Relaxed structures from a DFT study of Al on N's site in free-standing monolayer h-BN

They can include metastable forms and reference structures, such as a clean host or a free molecule. Learned potentials proposed many of the starting structures, and made any amorphous part.

A slab (AlB81N80), relaxed in HSE06:
162
Lattice="22.4557 0 0 -11.2278 19.4472 0 0 0 16" pbc="T T F"
B -4.98 12.957 6.846
N -7.477 14.406 6.85
N -4.975 14.396 6.819
B -6.222 15.115 6.809
B -3.725 15.115 6.826
N -6.215 16.552 6.773
N -3.723 16.555 6.804
B -7.459 17.269 6.784
B -4.968 17.275 6.778
B -2.477 17.278 6.835
N -7.444 18.705 6.76
N -4.966 18.716 6.781
N -2.479 18.72 6.837
B -6.209 19.435 6.79
B -3.725 19.44 6.826
B 12.484 0 6.917
N 2.514 1.395 6.939
N 4.998 1.426 6.863
N 7.49 1.434 6.872
N 9.981 1.438 6.882
N 12.472 1.441 6.897
N 14.961 1.447 6.945
B 6.24 2.15 6.913
B 8.733 2.158 6.899
B 11.224 2.162 6.891
B 13.714 2.166 6.904
N 8.721 3.599 6.943
N 11.215 3.604 6.899
N 13.706 3.608 6.882
N 16.192 3.614 6.937
B 9.967 4.323 6.934
B 12.46 4.328 6.888
B 14.95 4.333 6.89
N 12.458 5.77 6.893
N 14.951 5.774 6.871
N 17.442 5.778 6.932
B 11.212 6.49 6.937
B 13.705 6.493 6.879
B 16.199 6.495 6.883
N -3.752 7.928 6.929
N 13.708 7.935 6.883
N 16.205 7.935 6.865
B 17.457 8.648 6.885
B 12.462 8.655 6.928
B 14.958 8.654 6.871
N -4.992 10.087 6.872
N -2.49 10.073 6.945
N 12.466 10.097 6.946
N 14.962 10.094 6.874
B -6.24 10.807 6.864
B -3.737 10.797 6.894
B 13.716 10.815 6.911
N -6.235 12.246 6.854
N -3.733 12.237 6.871
N -1.235 12.232 6.949
N 13.72 12.257 6.916
B -7.482 12.967 6.872
B -2.482 12.954 6.893
N -2.478 14.395 6.866
B -8.722 15.13 6.895
B -1.23 15.116 6.896
N -8.716 16.568 6.852
N -1.23 16.558 6.875
B 0.016 17.281 6.909
N -9.93 18.735 6.937
N 0.012 18.723 6.894
B -8.674 19.415 6.85
B -1.236 19.443 6.869
B 14.98 0.007 6.993
B 3.747 2.134 6.969
B 16.2 2.174 6.978
N 6.222 3.588 7.006
B 7.471 4.314 7.003
B 17.432 4.341 6.997
N 9.965 5.765 6.964
B 8.717 6.482 7.027
B 18.693 6.492 6.969
N 11.214 7.932 6.96
B -2.495 8.632 6.977
B 9.968 8.651 7.023
B -1.24 10.79 6.983
B 11.221 10.819 7.012
N 1.259 12.232 7.048
N 11.227 12.264 7.039
B 0.013 12.954 6.983
B 12.475 12.983 6.981
N 0.017 14.396 6.953
N 12.479 14.427 6.987
B 1.264 15.121 6.989
N 1.265 16.563 6.962
B -9.954 17.298 6.961
B 2.511 17.288 6.997
N 2.506 18.729 6.964
B 17.479 0.023 7.139
N 17.443 1.459 7.076
N 3.715 3.56 7.135
B 4.967 4.295 7.105
N -2.522 5.773 7.071
N 7.469 5.755 7.058
B -1.26 6.459 7.132
B 6.219 6.467 7.127
N -1.251 7.903 7.065
N 8.72 7.925 7.059
B -0.002 8.619 7.101
B 7.473 8.642 7.117
N 0.004 10.064 7.055
N 2.495 10.062 7.143
N 7.481 10.087 7.138
N 9.973 10.095 7.052
B 1.252 10.788 7.084
B 8.729 10.817 7.112
N 3.752 12.24 7.133
N 8.738 12.263 7.142
B 2.506 12.959 7.079
B 9.985 12.991 7.114
N 2.512 14.403 7.052
N 5.01 14.417 7.145
B 3.759 15.131 7.089
B 11.24 15.161 7.091
N 3.762 16.573 7.065
N 11.251 16.613 7.125
B 5.01 17.301 7.109
N 5.006 18.741 7.076
B 18.665 2.195 7.223
N 18.664 3.63 7.151
B 19.908 4.346 7.22
N -0.021 5.711 7.247
N 4.969 5.734 7.167
B 1.225 6.435 7.233
B 3.711 6.434 7.216
N 1.238 7.884 7.175
N 3.726 7.885 7.203
N 6.225 7.91 7.151
B 2.484 8.614 7.178
B 4.975 8.623 7.179
N 4.987 10.071 7.173
B 3.742 10.793 7.153
B 6.235 10.806 7.164
N 6.248 12.254 7.172
B 5 12.972 7.153
B 7.496 12.99 7.174
N 7.511 14.44 7.199
N 9.995 14.439 7.155
B 6.258 15.15 7.179
B 8.76 15.178 7.21
N 6.267 16.595 7.178
B 7.516 17.331 7.235
B 0.18 0.108 7.292
B 1.246 1.952 7.298
B 2.44 4.227 7.271
N 2.459 5.687 7.267
N 8.781 16.636 7.265
B 10.036 17.384 7.267
N 7.52 18.771 7.251
B 19.982 0.079 7.403
N 1.173 3.448 7.387
B -0.057 4.264 7.399
N 10.076 18.87 7.386
N 19.883 1.502 7.508
N -1.339 3.637 7.505
B 21.017 2.271 7.959
Al 0.035 1.425 9.24

A slab (AlB81N80), relaxed in HSE06:
162
Lattice="22.4557 0 0 -11.2278 19.4472 0 0 0 16" pbc="T T F"
Al -0.036 1.421 6.74
B 1.436 2.268 8.025
N 2.571 1.502 8.475
N 1.339 3.635 8.471
B 2.473 0.078 8.568
N -1.173 3.446 8.572
B 0.056 4.263 8.56
N -10.077 18.87 8.579
B 22.275 0.106 8.683
B 21.209 1.949 8.676
B -2.439 4.224 8.684
N -2.459 5.685 8.668
N 0.021 5.71 8.697
B -3.711 6.432 8.71
B -1.225 6.434 8.696
N -3.725 7.884 8.703
N -1.237 7.884 8.738
B -4.974 8.622 8.72
B -2.484 8.614 8.724
N -4.986 10.071 8.712
N -2.494 10.062 8.747
B -6.235 10.806 8.722
B -3.741 10.793 8.733
N -6.247 12.254 8.714
B -7.495 12.989 8.721
B -4.999 12.972 8.737
N -7.51 14.44 8.707
B -8.76 15.178 8.712
B -6.257 15.15 8.734
N -8.781 16.636 8.673
B -7.516 17.33 8.708
B -10.036 17.383 8.686
N -7.519 18.77 8.711
B 4.977 0.023 8.828
B 3.789 2.194 8.76
N 3.791 3.629 8.831
N 18.742 3.558 8.838
B 2.548 4.346 8.752
N 17.487 5.732 8.772
B 1.261 6.46 8.81
B 16.238 6.466 8.803
N 16.231 7.909 8.756
B 0.003 8.62 8.812
B 14.983 8.641 8.785
N -0.003 10.065 8.849
N 12.483 10.094 8.849
N 14.975 10.086 8.752
B -1.25 10.788 8.812
B 13.727 10.816 8.782
N -3.751 12.24 8.753
N -1.257 12.233 8.849
N 13.718 12.263 8.754
B -2.504 12.96 8.817
B 12.471 12.99 8.797
N -5.008 14.417 8.756
N 12.46 14.439 8.768
B -3.758 15.131 8.824
N -6.266 16.594 8.752
N 11.205 16.613 8.833
B -5.009 17.301 8.832
N 5.012 1.458 8.902
B 17.491 4.294 8.86
N 2.521 5.773 8.887
N 14.988 5.754 8.886
B 13.739 6.481 8.905
N 1.252 7.903 8.86
N 13.736 7.924 8.853
B 2.496 8.633 8.948
B 12.488 8.651 8.886
B 1.241 10.791 8.93
B 11.235 10.819 8.896
N 11.229 12.263 8.875
B -0.011 12.955 8.931
N -2.51 14.403 8.856
B -1.262 15.121 8.939
B 11.216 15.161 8.852
N -3.761 16.573 8.868
N -5.006 18.74 8.884
B 7.476 0.006 8.974
N 7.495 1.446 9.03
B 18.711 2.134 9.025
B 6.256 2.173 8.998
N 6.263 3.614 9.037
N 13.736 3.599 9.036
N 16.235 3.588 8.975
B 5.023 4.341 8.975
B 12.489 4.323 9.03
B 14.987 4.314 8.965
N 5.013 5.779 9.027
N 12.492 5.765 8.979
B 3.763 6.493 8.981
B 11.245 6.489 8.998
N 3.752 7.929 9.005
N 8.749 7.935 9.043
N 11.243 7.931 8.959
B 4.999 8.649 9.046
B 9.995 8.654 8.991
N 2.491 10.075 8.974
N 9.991 10.097 8.967
B 3.738 10.798 9.033
B 8.741 10.816 9.012
N 1.237 12.233 8.969
N 8.737 12.257 9.017
B 2.483 12.955 9.043
B 9.982 12.983 8.951
N -0.015 14.397 8.977
N 9.977 14.427 8.962
N -1.263 16.563 8.986
B -2.51 17.288 8.952
B 9.956 17.298 9.022
N -2.506 18.728 9.001
B 9.972 0 9.06
N 9.984 1.441 9.082
N 12.476 1.438 9.113
N 14.968 1.435 9.14
N 17.461 1.427 9.149
N 19.945 1.395 9.054
B 8.742 2.166 9.07
B 11.232 2.162 9.091
B 13.725 2.158 9.098
B 16.218 2.151 9.09
N 8.75 3.608 9.086
N 11.241 3.604 9.072
B 7.506 4.333 9.074
B 9.996 4.328 9.073
N 7.505 5.774 9.08
N 9.998 5.77 9.052
B 6.258 6.496 9.064
B 8.751 6.493 9.061
N 6.252 7.935 9.068
B 7.499 8.654 9.056
N 4.993 10.088 9.054
N 7.494 10.094 9.05
B 6.241 10.808 9.066
N 3.734 12.238 9.065
N 6.236 12.247 9.088
B 4.982 12.958 9.105
B 7.484 12.968 9.077
N 2.48 14.395 9.09
N 7.479 14.406 9.122
B 1.232 15.117 9.058
B 8.724 15.13 9.077
N 1.231 16.558 9.1
N 8.719 16.568 9.141
B -0.015 17.281 9.06
N -0.011 18.723 9.089
N 9.933 18.735 9.056
B 1.237 19.443 9.128
N 4.977 14.397 9.155
B 3.727 15.115 9.153
B 6.224 15.115 9.178
N 3.724 16.555 9.198
N 6.218 16.552 9.239
B 2.478 17.278 9.162
B 4.971 17.275 9.238
B 7.463 17.269 9.227
N 2.481 18.72 9.172
N 4.968 18.717 9.247
B 3.727 19.441 9.192
B 6.212 19.436 9.232
B 8.677 19.415 9.154
N 7.448 18.705 9.26

A slab (AlB81N80, charge -1, net moment 1 μB), relaxed in HSE06:
162
Lattice="22.4557 0 0 -11.2278 19.4472 0 0 0 16" pbc="T T F"
Al -0.126 1.364 6.692
B 1.392 2.242 7.966
N 2.555 1.497 8.43
N 1.327 3.624 8.424
B 2.451 0.082 8.629
B 0.049 4.242 8.619
B 2.538 4.335 8.644
B 3.776 2.191 8.65
N -1.151 3.429 8.737
N 3.794 3.631 8.669
N -10.081 18.897 8.745
B 4.97 0.026 8.813
N 5.012 1.463 8.809
B -2.407 4.195 8.823
B 5.022 4.34 8.8
N -2.448 5.675 8.802
N 0.025 5.707 8.751
N 2.525 5.77 8.797
B -3.696 6.419 8.838
B -1.219 6.423 8.798
B 1.26 6.452 8.798
N -3.719 7.88 8.836
N -1.234 7.881 8.84
B -4.966 8.618 8.849
B -2.479 8.608 8.847
N -4.984 10.07 8.849
N -8.785 16.651 8.818
B -7.523 17.342 8.814
B -10.046 17.426 8.834
N -7.521 18.777 8.765
B 7.474 0.009 8.927
B 22.256 0.234 8.877
N 7.496 1.45 8.927
B 21.311 1.871 8.873
B 6.252 2.175 8.87
N 6.268 3.617 8.865
N 8.753 3.61 8.949
N 18.753 3.551 8.949
B 7.507 4.334 8.913
N 17.496 5.728 8.884
N 5.019 5.781 8.86
N 7.509 5.776 8.921
N 10.002 5.772 8.95
N 14.994 5.753 8.939
B 3.762 6.489 8.86
B 6.259 6.496 8.91
B 8.754 6.495 8.94
B 11.249 6.49 8.947
B 13.748 6.48 8.935
B 16.25 6.46 8.897
N 1.254 7.902 8.865
N 3.756 7.929 8.915
N 6.255 7.937 8.944
N 8.751 7.937 8.95
N 11.246 7.934 8.937
N 13.741 7.925 8.91
N 16.237 7.908 8.87
B 0.004 8.614 8.871
B 2.497 8.63 8.913
B 5 8.648 8.949
B 14.991 8.641 8.883
B 9.998 8.658 8.948
B 12.494 8.654 8.92
N -2.493 10.06 8.871
N -0.003 10.063 8.914
N 12.486 10.099 8.913
N 14.978 10.089 8.87
B -6.231 10.808 8.856
B -3.739 10.792 8.866
B -1.251 10.785 8.908
B 11.238 10.827 8.94
B 13.731 10.823 8.887
N -3.752 12.24 8.885
N -1.259 12.231 8.94
N -6.246 12.257 8.856
N 11.231 12.27 8.948
N 13.72 12.269 8.879
B -7.495 12.999 8.86
B -5 12.974 8.872
B -2.506 12.959 8.924
B 12.472 13.004 8.908
N -7.511 14.448 8.851
N -5.01 14.419 8.883
N -2.512 14.403 8.946
N 12.461 14.449 8.897
B -3.761 15.133 8.919
B -8.764 15.198 8.854
B -6.26 15.158 8.862
N -6.268 16.599 8.858
N -3.763 16.574 8.929
B -5.014 17.305 8.888
N -5.006 18.744 8.882
B 9.971 0.001 9.007
N 9.985 1.443 8.996
B 8.742 2.167 8.957
B 11.234 2.162 9.015
N 11.244 3.604 8.99
N 13.739 3.597 9.02
N 16.241 3.584 9.024
B 9.999 4.329 8.962
B 12.495 4.322 8.988
B 14.997 4.309 8.994
B 17.51 4.282 8.951
N 12.496 5.765 8.956
B 7.5 8.656 8.961
N 2.492 10.073 8.959
N 4.994 10.088 8.99
N 7.496 10.097 8.99
N 9.993 10.101 8.959
B 1.241 10.788 8.957
B 3.738 10.796 8.999
B 6.241 10.809 9.014
B 8.742 10.821 8.991
N 1.235 12.231 8.999
N 3.732 12.236 9.047
N 8.737 12.261 9.026
B -0.013 12.952 8.986
B 2.481 12.953 9.047
B 9.982 12.995 9.002
N -0.018 14.395 9.018
N 9.976 14.434 9.033
B -1.265 15.121 8.991
B 11.216 15.184 8.962
N -1.266 16.563 9.007
N 11.204 16.626 8.959
B -2.513 17.289 8.97
N -2.506 18.73 8.973
N 12.475 1.437 9.061
N 14.966 1.431 9.131
N 19.946 1.381 9.146
B 16.227 2.143 9.115
B 18.734 2.116 9.098
B 13.728 2.155 9.07
N 6.235 12.247 9.063
B 4.98 12.957 9.086
B 7.483 12.973 9.075
N 2.476 14.392 9.092
N 4.971 14.393 9.146
N 7.474 14.407 9.136
B 1.229 15.115 9.07
B 3.723 15.113 9.145
B 8.722 15.143 9.122
N 1.226 16.556 9.093
B -0.018 17.281 9.052
B 2.474 17.276 9.144
B 9.951 17.327 9.105
N -0.013 18.723 9.052
N 2.475 18.717 9.144
N 9.921 18.745 9.15
B 1.236 19.442 9.086
N 17.459 1.419 9.186
B 6.219 15.115 9.18
N 6.206 16.546 9.246
N 3.716 16.551 9.186
N 8.71 16.572 9.192
B 4.964 17.272 9.233
N 4.957 18.71 9.244
B 3.724 19.437 9.176
B 8.67 19.411 9.234
B 7.454 17.27 9.259
N 7.428 18.695 9.308
B 6.207 19.429 9.256

A slab (AlB81N80, charge +2), relaxed in r2SCAN+rVV10:
162
Lattice="22.4948 0 0 -11.2474 19.4811 0 0 0 16" pbc="T T F"
Al 0.013 7.668 6.791
N 0 5.757 9.037
N -1.241 7.926 8.98
N 1.241 7.926 8.98
B -2.523 8.667 9.04
B 2.523 8.667 9.042
B -1.233 2.146 9.147
N -1.224 3.568 9.114
N 1.224 3.568 9.118
N 18.761 3.597 9.146
B 0 4.311 9.088
B 2.501 4.305 9.127
B 17.493 4.324 9.148
B 19.994 4.305 9.12
N -2.491 5.752 9.093
N 2.491 5.752 9.101
N 4.992 5.766 9.134
N 17.503 5.766 9.124
B -1.263 6.469 9.068
B 1.263 6.469 9.072
B 3.757 6.485 9.102
B 6.254 6.492 9.144
B 16.241 6.492 9.134
B 18.737 6.485 9.093
N -3.745 7.928 9.064
N 3.745 7.928 9.07
N 6.247 7.933 9.131
N 16.248 7.933 9.123
B -0.001 8.679 9.115
B 5.009 8.658 9.104
B 7.504 8.657 9.147
B 14.991 8.657 9.141
B 17.485 8.658 9.098
N -5 10.097 9.106
N -2.501 10.096 9.074
N 0 10.098 9.115
N 2.501 10.096 9.074
N 5 10.097 9.108
N 7.499 10.099 9.146
N 14.995 10.099 9.142
B -3.762 10.828 9.105
B -1.261 10.834 9.111
B 1.26 10.834 9.111
B 3.762 10.828 9.105
B 6.257 10.824 9.135
B 16.238 10.824 9.133
N -6.252 12.265 9.15
N -3.753 12.264 9.135
N -1.252 12.262 9.135
N 1.252 12.262 9.134
N 3.753 12.264 9.133
N 6.252 12.265 9.149
B -2.507 12.992 9.147
B 2.507 12.992 9.145
B 7.496 0 9.206
B 9.997 0 9.209
B 12.498 0 9.207
B 14.999 0 9.2
N 2.448 1.436 9.172
N 4.975 1.442 9.19
N 7.487 1.443 9.203
N 9.994 1.443 9.207
N 12.5 1.443 9.204
N 15.008 1.443 9.195
N 17.519 1.442 9.182
N 20.047 1.436 9.168
B 1.232 2.146 9.15
B 3.738 2.161 9.174
B 6.242 2.162 9.193
B 8.745 2.164 9.202
B 11.247 2.164 9.202
B 13.749 2.164 9.196
B 16.252 2.162 9.184
B 18.757 2.161 9.167
N 3.734 3.597 9.155
N 6.238 3.605 9.18
N 8.743 3.606 9.193
N 11.247 3.606 9.194
N 13.752 3.606 9.185
N 16.256 3.605 9.169
B 5.001 4.324 9.159
B 7.499 4.327 9.181
B 9.998 4.328 9.189
B 12.497 4.328 9.185
B 14.996 4.327 9.171
N 7.494 5.769 9.166
N 9.996 5.77 9.179
N 12.498 5.77 9.175
N 15.001 5.769 9.156
B 8.75 6.492 9.169
B 11.247 6.492 9.174
B 13.744 6.492 9.162
N 8.747 7.934 9.161
N 11.247 7.934 9.168
N 13.748 7.934 9.155
B 9.999 8.656 9.165
B 12.495 8.656 9.162
N 9.998 10.1 9.163
N 12.497 10.099 9.161
B 8.752 10.821 9.158
B 11.247 10.82 9.165
B 13.743 10.821 9.157
N 8.75 12.266 9.164
N 11.247 12.265 9.169
N 13.745 12.266 9.164
B -5.007 12.989 9.154
B 0 12.992 9.151
B 5.006 12.989 9.151
B 7.504 12.987 9.163
B 9.999 12.984 9.17
B 12.495 12.984 9.17
B 14.991 12.987 9.164
N -7.505 14.434 9.176
N -5.004 14.431 9.174
N -2.503 14.429 9.171
N 0 14.428 9.173
N 2.503 14.429 9.168
N 5.004 14.431 9.17
N 7.505 14.434 9.174
N 10 14.433 9.175
N 12.495 14.433 9.176
B 11.247 15.145 9.177
B 13.742 15.15 9.18
B -6.254 15.15 9.182
B -3.754 15.153 9.182
B -1.252 15.154 9.182
B 1.252 15.154 9.181
B 3.754 15.153 9.178
B 6.254 15.151 9.178
B 8.753 15.15 9.178
N -8.759 16.605 9.184
N -6.258 16.597 9.192
N -3.756 16.596 9.196
N -1.252 16.594 9.198
N 1.252 16.594 9.197
N 3.755 16.596 9.193
N 6.257 16.597 9.188
N 8.759 16.605 9.181
N 11.247 16.603 9.178
B -7.502 17.311 9.19
B -5.003 17.316 9.198
B -2.502 17.317 9.202
B 0 17.317 9.203
B 2.502 17.317 9.199
B 5.003 17.316 9.194
B 7.502 17.311 9.186
B 10.005 17.311 9.178
B 12.49 17.311 9.18
N -10.015 18.79 9.175
N -7.512 18.763 9.191
N -5.009 18.762 9.203
N -2.505 18.76 9.208
N 0 18.759 9.209
N 2.505 18.76 9.205
N 5.009 18.762 9.197
N 7.512 18.763 9.186
N 10.014 18.79 9.173
B -8.743 19.47 9.181
B -6.25 19.479 9.196
B 6.25 19.479 9.19
B 8.743 19.47 9.177
B 11.247 19.462 9.168

A slab (AlB81N80, charge +2), relaxed in rev-vdW-DF2:
162
Lattice="22.5838 0 0 -11.2919 19.5581 0 0 0 16" pbc="T T F"
Al -0.006 7.707 6.8
N -1.229 3.582 9.147
B 0 4.329 9.129
N -2.501 5.775 9.142
N 0 5.781 9.093
N 2.501 5.775 9.149
B -1.267 6.497 9.13
B 1.267 6.497 9.134
B 18.812 6.511 9.141
N -3.76 7.96 9.122
N -1.247 7.958 9.057
N 1.248 7.958 9.063
N 3.761 7.96 9.131
B -2.531 8.701 9.108
B 2.532 8.701 9.114
B 17.555 8.693 9.145
N -2.511 10.136 9.136
N 2.511 10.136 9.139
B 5.017 -0.001 9.196
B 7.525 0 9.2
B 10.036 0 9.198
B 12.548 0 9.193
B 15.059 0 9.187
B 17.567 -0.001 9.182
N 2.458 1.443 9.184
N 4.995 1.449 9.195
N 7.517 1.449 9.199
N 10.034 1.449 9.197
N 12.55 1.449 9.191
N 15.067 1.449 9.186
N 17.589 1.449 9.18
N 20.127 1.443 9.174
B -1.235 2.154 9.165
B 1.236 2.154 9.17
B 3.752 2.17 9.187
B 6.267 2.171 9.196
B 8.78 2.173 9.198
B 11.292 2.173 9.194
B 13.804 2.173 9.188
B 16.317 2.171 9.182
B 18.832 2.17 9.175
N 1.229 3.582 9.151
N 3.749 3.612 9.179
N 6.263 3.619 9.192
N 8.778 3.621 9.194
N 11.292 3.621 9.191
N 13.806 3.621 9.185
N 16.321 3.619 9.177
N 18.835 3.612 9.166
B 2.51 4.323 9.163
B 5.021 4.342 9.182
B 7.529 4.345 9.191
B 10.038 4.345 9.192
B 12.547 4.345 9.187
B 15.055 4.345 9.179
B 17.563 4.342 9.168
B 20.074 4.322 9.154
N 5.012 5.789 9.169
N 7.524 5.792 9.184
N 10.036 5.793 9.188
N 12.548 5.793 9.184
N 15.06 5.792 9.173
N 17.572 5.789 9.157
B 3.772 6.511 9.151
B 6.278 6.518 9.174
B 8.785 6.518 9.185
B 11.292 6.518 9.185
B 13.799 6.518 9.178
B 16.306 6.518 9.163
N 6.272 7.965 9.167
N 8.782 7.966 9.18
N 11.292 7.966 9.182
N 13.802 7.966 9.175
N 16.312 7.965 9.158
B 0 8.711 9.182
B 5.029 8.693 9.152
B 7.533 8.692 9.174
B 10.039 8.691 9.181
B 12.545 8.691 9.178
B 15.051 8.692 9.168
N -5.02 10.138 9.151
N 0 10.137 9.174
N 5.02 10.138 9.155
N 7.529 10.14 9.171
N 10.038 10.14 9.177
N 12.546 10.14 9.176
N 15.055 10.14 9.168
B -3.776 10.87 9.154
B -1.265 10.876 9.168
B 1.265 10.876 9.169
B 3.777 10.87 9.156
B 6.282 10.867 9.166
B 8.787 10.865 9.174
B 11.292 10.864 9.177
B 13.798 10.865 9.174
B 16.303 10.867 9.165
N -6.277 12.314 9.173
N -3.767 12.313 9.172
N -1.257 12.311 9.18
N 1.257 12.311 9.18
N 3.768 12.313 9.17
N 6.278 12.314 9.17
N 8.785 12.315 9.173
N 11.292 12.315 9.175
N 13.799 12.315 9.175
B -5.026 13.041 9.178
B -2.516 13.043 9.182
B 0 13.043 9.188
B 2.517 13.043 9.179
B 5.027 13.041 9.174
B 7.534 13.039 9.173
B 10.039 13.036 9.174
B 12.545 13.036 9.176
B 15.05 13.039 9.177
N -7.535 14.491 9.181
N -5.024 14.488 9.187
N -2.513 14.487 9.191
N 0 14.485 9.194
N 2.513 14.487 9.185
N 5.025 14.488 9.178
N 7.535 14.491 9.174
N 10.04 14.491 9.173
N 12.544 14.491 9.176
B -6.279 15.211 9.187
B -3.769 15.213 9.192
B -1.257 15.214 9.196
B 1.257 15.214 9.192
B 3.77 15.213 9.184
B 6.279 15.211 9.177
B 8.788 15.211 9.174
B 11.292 15.206 9.175
B 13.796 15.211 9.18
N -8.794 16.671 9.183
N -6.282 16.664 9.191
N -3.77 16.662 9.197
N -1.257 16.66 9.198
N 1.257 16.66 9.194
N 3.771 16.662 9.186
N 6.283 16.664 9.179
N 8.794 16.671 9.175
N 11.292 16.669 9.176
B -7.532 17.38 9.189
B -5.023 17.385 9.196
B -2.512 17.386 9.199
B 0 17.386 9.197
B 2.512 17.386 9.19
B 5.023 17.385 9.183
B 7.532 17.38 9.178
B 10.045 17.381 9.175
B 12.539 17.381 9.18
N -7.542 18.838 9.191
N -5.029 18.837 9.199
N -2.514 18.835 9.2
N 0 18.834 9.196
N 2.515 18.835 9.19
N 5.029 18.837 9.184
N 7.542 18.838 9.179
N -10.055 18.866 9.18
N 10.055 18.866 9.175
B -8.778 19.548 9.186
B 8.778 19.548 9.177
B 11.292 19.544 9.175

A slab (AlB81N80, charge +1, net moment 1 μB), relaxed in rev-vdW-DF2:
162
Lattice="22.5838 0 0 -11.2919 19.5581 0 0 0 16" pbc="T T F"
Al -0.004 1.444 6.806
B 1.421 2.269 8.347
N 2.552 1.476 8.668
N 1.3 3.645 8.668
B 2.506 0.039 8.813
B 3.813 2.201 8.838
B 0.032 4.324 8.813
B 2.558 4.375 8.838
B 5.019 0.015 8.947
N 5.035 1.462 8.948
N -1.194 3.511 8.88
N 3.797 3.641 8.864
B 20.102 4.29 8.948
N -2.483 5.741 8.944
N 0.014 5.761 8.909
N 2.529 5.803 8.947
B -1.243 6.494 8.946
B 1.268 6.512 8.947
N -8.816 16.71 8.942
B -7.544 17.408 8.945
B 12.512 17.437 8.946
N -10.103 18.942 8.88
N -7.551 18.863 8.908
B 7.527 0.006 9.043
B 22.479 0.059 8.963
B 21.327 2.053 8.962
B 6.295 2.186 9.013
N 6.292 3.632 9.023
N 18.839 3.595 9.019
B 17.573 4.334 9.037
B 5.051 4.365 8.976
N 5.037 5.806 9.022
N 17.58 5.777 9.003
B -3.747 6.491 8.975
B 3.786 6.532 9.011
B 16.32 6.512 9.019
N -3.752 7.941 8.976
N -1.248 7.94 8.976
N 1.259 7.954 8.997
N 13.81 7.97 9.038
N 16.32 7.96 9.002
B -5.01 8.68 8.987
B -2.504 8.676 8.982
B 0.002 8.68 9
B 2.514 8.689 9.04
B 12.555 8.698 9.049
B 15.063 8.692 9.013
N -5.016 10.132 8.986
N -2.509 10.125 8.996
N -0.002 10.127 9.027
N 12.552 10.148 9.036
N 15.059 10.143 9.001
B -6.272 10.867 8.99
B -3.764 10.859 8.993
B -1.258 10.856 9.02
B 13.805 10.872 9.012
N -6.28 12.321 8.985
N -3.771 12.311 9.001
N -1.262 12.305 9.038
N 11.294 12.326 9.047
N 13.799 12.326 9
B -5.025 13.042 8.992
B -2.516 13.035 9.025
B -7.534 13.052 8.986
B 12.545 13.05 9.015
N -7.545 14.511 8.974
N -5.032 14.495 8.995
N -2.521 14.486 9.038
N 12.538 14.509 9
B -8.799 15.241 8.972
B -6.285 15.225 8.98
B -3.774 15.214 9.02
B 11.285 15.225 9.033
N -6.294 16.68 8.975
N -3.778 16.666 9.028
N 11.278 16.691 9.017
B -5.029 17.394 9
N -5.029 18.844 8.999
B 10.034 0.002 9.105
B 12.538 -0.001 9.147
N 12.546 1.448 9.139
N 17.56 1.438 9.145
N 20.065 1.415 9.093
N 7.536 1.455 9.055
N 10.04 1.451 9.109
B 8.793 2.18 9.087
B 11.295 2.176 9.122
B 13.798 2.173 9.135
B 16.302 2.168 9.129
B 18.804 2.158 9.091
N 8.795 3.628 9.091
N 11.301 3.625 9.112
N 13.809 3.621 9.109
N 16.321 3.614 9.084
B 12.554 4.349 9.103
B 15.061 4.344 9.082
B 7.548 4.357 9.068
B 10.05 4.353 9.102
N 7.543 5.804 9.079
N 10.05 5.801 9.096
N 12.557 5.798 9.083
N 15.067 5.791 9.051
B 6.293 6.531 9.066
B 8.798 6.528 9.091
B 11.304 6.525 9.085
B 13.81 6.521 9.058
N 3.773 7.972 9.051
N 6.285 7.976 9.088
N 8.794 7.976 9.093
N 11.302 7.974 9.072
B 5.029 8.698 9.083
B 7.54 8.7 9.098
B 10.048 8.7 9.083
N 2.508 10.134 9.07
N 5.022 10.143 9.103
N 7.535 10.147 9.106
N 10.045 10.149 9.079
B 1.251 10.857 9.06
B 3.763 10.862 9.1
B 6.277 10.867 9.115
B 8.789 10.871 9.097
B 11.298 10.873 9.054
N 1.248 12.305 9.084
N 3.759 12.309 9.123
N 6.273 12.315 9.132
N 8.786 12.321 9.103
B -0.008 13.032 9.071
B 2.502 13.031 9.116
B 5.013 13.032 9.141
B 7.526 13.036 9.128
B 10.038 13.045 9.077
N -0.01 14.482 9.09
N 2.5 14.48 9.139
N 7.523 14.487 9.146
N 10.035 14.5 9.08
B -1.265 15.209 9.072
B 1.244 15.206 9.125
B 8.774 15.207 9.125
N -1.266 16.659 9.086
N 1.244 16.656 9.141
N 8.77 16.661 9.143
B -2.518 17.386 9.063
B -0.01 17.382 9.12
B 10.016 17.378 9.09
N -2.516 18.837 9.073
N -0.007 18.832 9.128
N 10.004 18.843 9.094
B 8.729 19.527 9.142
N 15.053 1.445 9.152
N 5.01 14.481 9.164
B 3.752 15.203 9.164
B 6.262 15.2 9.17
N 3.752 16.654 9.181
N 6.259 16.651 9.191
B 2.496 17.379 9.166
B 5.001 17.375 9.194
B 7.505 17.366 9.181
N 2.499 18.83 9.168
N 5.003 18.826 9.193
N 7.5 18.818 9.188
B 6.245 19.548 9.183
B 3.748 19.554 9.174
